Relaxed structures from a DFT study of the reaction HCO* → CH* + O* on Mo(110) precovered with 10.7 O per nm²

They can include metastable forms and reference structures, such as a clean host or a free molecule. Learned potentials proposed many of the starting structures, and made any amorphous part.

A slab (Mo64O12), relaxed in rev-vdW-DF2 with the first 32 atoms held:
76
Lattice="10.9074 0 0 -3.6358 10.2836 0 0 0 22.5" pbc="T T F"
Mo 0 0 6
Mo 2.727 0 6
Mo 5.454 0 6
Mo 8.181 0 6
Mo -0.909 2.571 6
Mo 1.818 2.571 6
Mo 4.545 2.571 6
Mo 7.272 2.571 6
Mo -1.818 5.142 6
Mo 0.909 5.142 6
Mo 3.636 5.142 6
Mo 6.363 5.142 6
Mo -2.727 7.713 6
Mo 0 7.713 6
Mo 2.727 7.713 6
Mo 5.454 7.713 6
Mo 0.909 1.285 8.226
Mo 3.636 1.285 8.226
Mo 6.363 1.285 8.226
Mo 9.089 1.285 8.226
Mo 0 3.856 8.226
Mo 2.727 3.856 8.226
Mo 5.454 3.856 8.226
Mo 8.181 3.856 8.226
Mo -0.909 6.427 8.226
Mo 1.818 6.427 8.226
Mo 4.545 6.427 8.226
Mo 7.272 6.427 8.226
Mo -1.818 8.998 8.226
Mo 0.909 8.998 8.226
Mo 3.636 8.998 8.226
Mo 6.363 8.998 8.226
Mo 1.847 2.543 10.41
Mo -0.888 2.569 10.431
Mo 7.271 2.576 10.438
Mo 0.02 0 10.481
Mo 8.201 -0.001 10.486
Mo 4.538 2.562 10.451
Mo 0.897 5.13 10.461
Mo 3.66 5.107 10.487
Mo 6.379 5.097 10.464
Mo 9.088 5.134 10.501
Mo -2.707 7.701 10.475
Mo 0.001 7.705 10.484
Mo 2.76 7.69 10.495
Mo 5.489 7.691 10.488
Mo -0.902 10.281 10.465
Mo 1.829 10.278 10.478
Mo 6.34 1.238 12.637
Mo 0.098 3.772 12.557
Mo 1.902 6.445 12.645
Mo 9.021 1.238 12.656
Mo 0.836 1.262 12.671
Mo 3.563 1.273 12.726
Mo 8.271 3.785 12.668
Mo 2.747 3.881 12.659
Mo 4.738 6.415 12.749
Mo 7.391 6.44 12.696
Mo 3.714 8.916 12.737
Mo 6.435 8.918 12.731
Mo -1.73 8.952 12.704
Mo 0.99 9.008 12.728
Mo 5.543 3.7 12.769
Mo -0.651 6.429 12.883
O -1.191 4.744 13.808
O 6.863 4.811 13.818
O 3.267 5.5 13.814
O 7.634 0.336 13.862
O 10.352 0.345 13.856
O 2.143 0.36 13.887
O 4.954 0.379 13.878
O 4.066 2.939 13.869
O -0.405 8.049 13.948
O 2.273 8.015 13.9
O 7.781 7.965 13.907
O 5.029 8.006 13.95
